Relaxed crystal structures

LuRh3Ge2 (P6/mmm), relaxed in r2SCAN:
{"group": "P6/mmm", "cell": {"a": 5.516, "c": 3.761}, "sites": [["Lu", "1a", 0, 0, 0], ["Rh", "3g", 0.5, 0, 0.5], ["Ge", "2c", "1/3", "2/3", 0]]}

LuCo3Ge2 (P6/mmm), relaxed in PBE:
{"group": "P6/mmm", "cell": {"a": 5.224, "c": 3.645}, "sites": [["Lu", "1a", 0, 0, 0], ["Co", "3g", 0.5, 0, 0.5], ["Ge", "2c", "1/3", "2/3", 0]]}

LuCo3Ge2 (P6/mmm), relaxed in r2SCAN:
{"group": "P6/mmm", "cell": {"a": 5.187, "c": 3.591}, "sites": [["Lu", "1a", 0, 0, 0], ["Co", "3g", 0.5, 0, 0.5], ["Ge", "2c", "1/3", "2/3", 0]]}

LuNi3Ge2 (P6/mmm), relaxed in PBE:
{"group": "P6/mmm", "cell": {"a": 5.234, "c": 3.737}, "sites": [["Lu", "1a", 0, 0, 0], ["Ni", "3g", 0.5, 0, 0.5], ["Ge", "2c", "1/3", "2/3", 0]]}

Lu2Co9Ge8 (P6/mmm), relaxed in r2SCAN:
{"group": "P6/mmm", "cell": {"a": 5.087, "c": 11.253}, "sites": [["Lu", "2e", 0, 0, 0.1399], ["Co", "3f", 0.5, 0, 0], ["Co", "6i", 0.5, 0, 0.3328], ["Ge", "4h", "1/3", "2/3", 0.1644], ["Ge", "2d", "1/3", "2/3", 0.5], ["Ge", "2e", 0, 0, 0.3891]]}

SrLuRu4Ge4 (P4/mmm), relaxed in r2SCAN:
{"group": "P4/mmm", "cell": {"a": 4.267, "c": 10.043}, "sites": [["Lu", "1a", 0, 0, 0], ["Sr", "1d", 0.5, 0.5, 0.5], ["Ru", "4i", 0, 0.5, 0.2363], ["Ge", "2h", 0.5, 0.5, 0.1247], ["Ge", "2g", 0, 0, 0.3525]]}

LuPt2Ge2 (P4/nmm), relaxed in r2SCAN:
{"group": "P4/nmm", "origin": 2, "cell": {"a": 4.026, "c": 11.019}, "sites": [["Lu", "2c", 0.25, 0.25, 0.7647], ["Pt", "2a", 0.75, 0.25, 0], ["Pt", "2c", 0.25, 0.25, 0.3578], ["Ge", "2b", 0.75, 0.25, 0.5], ["Ge", "2c", 0.25, 0.25, 0.1411]]}

LuIr3Ge2 (P6/mmm), relaxed in PBE:
{"group": "P6/mmm", "cell": {"a": 5.572, "c": 3.842}, "sites": [["Lu", "1a", 0, 0, 0], ["Ir", "3g", 0.5, 0, 0.5], ["Ge", "2c", "1/3", "2/3", 0]]}

CaLuRu4Ge4 (P4/mmm), relaxed in r2SCAN:
{"group": "P4/mmm", "cell": {"a": 4.244, "c": 9.81}, "sites": [["Lu", "1a", 0, 0, 0], ["Ca", "1d", 0.5, 0.5, 0.5], ["Ru", "4i", 0, 0.5, 0.2432], ["Ge", "2h", 0.5, 0.5, 0.1276], ["Ge", "2g", 0, 0, 0.3636]]}

BaLuRu4Ge4 (P4/mmm), relaxed in r2SCAN:
{"group": "P4/mmm", "cell": {"a": 4.288, "c": 10.5}, "sites": [["Lu", "1a", 0, 0, 0], ["Ba", "1d", 0.5, 0.5, 0.5], ["Ru", "4i", 0, 0.5, 0.2246], ["Ge", "2h", 0.5, 0.5, 0.1194], ["Ge", "2g", 0, 0, 0.3321]]}
